Relaxed structures: Ti5Al2CN2

In Ti5Al2CN2, one Ti atom in 20 (next to 6 N) was replaced by Zr, Pb or Bi. All runs used one cell of 40 atoms, in which the atoms and the lattice relaxed.

Zr substituting for Ti (next to 6 N) in Ti5Al2CN2 (R-3m), 1 in 20, relaxed in r2SCAN:
{"group": "R-3m", "cell": {"a": 6.058, "c": 48.404}, "sites": [["Al", "6c", 0, 0, 0.0956], ["Al", "18h", 0.0014, 0.5007, 0.0957], ["C", "3b", 0, 0, 0.5], ["C", "9d", 0, 0.5, 0.5], ["N", "6c", 0, 0, 0.3592], ["N", "18h", 0.0086, 0.5043, 0.3603], ["Ti", "6c", 0, 0, 0.1905], ["Ti", "6c", 0, 0, 0.2835], ["Ti", "9e", 0, 0.5, 0], ["Ti", "18h", 0, 0.5, 0.8095], ["Ti", "18h", 0.0025, 0.5012, 0.2837], ["Zr", "3a", 0, 0, 0]]}

Zr substituting for Ti (next to 6 N) in Ti5Al2CN2 (R-3m), 1 in 20, relaxed in PBEsol:
{"group": "R-3m", "cell": {"a": 6.032, "c": 48.031}, "sites": [["Al", "6c", 0, 0, 0.0955], ["Al", "18h", 0.0015, 0.5008, 0.0957], ["C", "3b", 0, 0, 0.5], ["C", "9d", 0, 0.5, 0.5], ["N", "6c", 0, 0, 0.3593], ["N", "18h", 0.0087, 0.5044, 0.3604], ["Ti", "6c", 0, 0, 0.1905], ["Ti", "6c", 0, 0, 0.2838], ["Ti", "9e", 0, 0.5, 0], ["Ti", "18h", 0, 0.5, 0.8095], ["Ti", "18h", 0.0025, 0.5012, 0.2841], ["Zr", "3a", 0, 0, 0]]}

Pb substituting for Ti (next to 6 N) in Ti5Al2CN2 (R-3m), 1 in 20, relaxed in r2SCAN:
{"group": "R-3m", "cell": {"a": 6.125, "c": 48.654}, "sites": [["Al", "6c", 0, 0, 0.0959], ["Al", "18h", 0.0093, 0.5047, 0.0966], ["C", "3b", 0, 0, 0.5], ["C", "9d", 0, 0.5, 0.5], ["N", "6c", 0, 0, 0.3585], ["N", "18h", 0.0275, 0.5138, 0.3635], ["Pb", "3a", 0, 0, 0], ["Ti", "6c", 0, 0, 0.1905], ["Ti", "6c", 0, 0, 0.2808], ["Ti", "9e", 0, 0.5, 0], ["Ti", "18h", 0.0001, 0.5001, 0.8099], ["Ti", "18h", 0.0035, 0.5017, 0.2836]]}

Pb substituting for Ti (next to 6 N) in Ti5Al2CN2 (R-3m), 1 in 20, relaxed in PBEsol:
{"group": "R-3m", "cell": {"a": 6.098, "c": 48.27}, "sites": [["Al", "6c", 0, 0, 0.0958], ["Al", "18h", 0.0093, 0.5046, 0.0966], ["C", "3b", 0, 0, 0.5], ["C", "9d", 0, 0.5, 0.5], ["N", "6c", 0, 0, 0.3587], ["N", "18h", 0.0284, 0.5142, 0.3634], ["Pb", "3a", 0, 0, 0], ["Ti", "6c", 0, 0, 0.1904], ["Ti", "6c", 0, 0, 0.2808], ["Ti", "9e", 0, 0.5, 0], ["Ti", "18h", 0.0002, 0.5001, 0.8099], ["Ti", "18h", 0.0037, 0.5019, 0.2839]]}

Bi substituting for Ti (next to 6 N) in Ti5Al2CN2 (R-3m), 1 in 20, relaxed in r2SCAN:
{"group": "R-3m", "cell": {"a": 6.111, "c": 48.678}, "sites": [["Al", "6c", 0, 0, 0.096], ["Al", "18h", 0.0059, 0.5029, 0.0965], ["Bi", "3a", 0, 0, 0], ["C", "3b", 0, 0, 0.5], ["C", "9d", 0, 0.5, 0.5], ["N", "6c", 0, 0, 0.3589], ["N", "18h", 0.0217, 0.5109, 0.3626], ["Ti", "6c", 0, 0, 0.1904], ["Ti", "6c", 0, 0, 0.2815], ["Ti", "9e", 0, 0.5, 0], ["Ti", "18h", 0, 0.5, 0.8098], ["Ti", "18h", 0.0051, 0.5026, 0.2831]]}

Bi substituting for Ti (next to 6 N) in Ti5Al2CN2 (R-3m), 1 in 20, relaxed in PBEsol:
{"group": "R-3m", "cell": {"a": 6.082, "c": 48.333}, "sites": [["Al", "6c", 0, 0, 0.096], ["Al", "18h", 0.0061, 0.503, 0.0965], ["Bi", "3a", 0, 0, 0], ["C", "3b", 0, 0, 0.5], ["C", "9d", 0, 0.5, 0.5], ["N", "6c", 0, 0, 0.359], ["N", "18h", 0.0225, 0.5113, 0.3627], ["Ti", "6c", 0, 0, 0.1903], ["Ti", "6c", 0, 0, 0.2815], ["Ti", "9e", 0, 0.5, 0], ["Ti", "18h", 0.0001, 0.5, 0.8099], ["Ti", "18h", 0.0053, 0.5026, 0.2834]]}
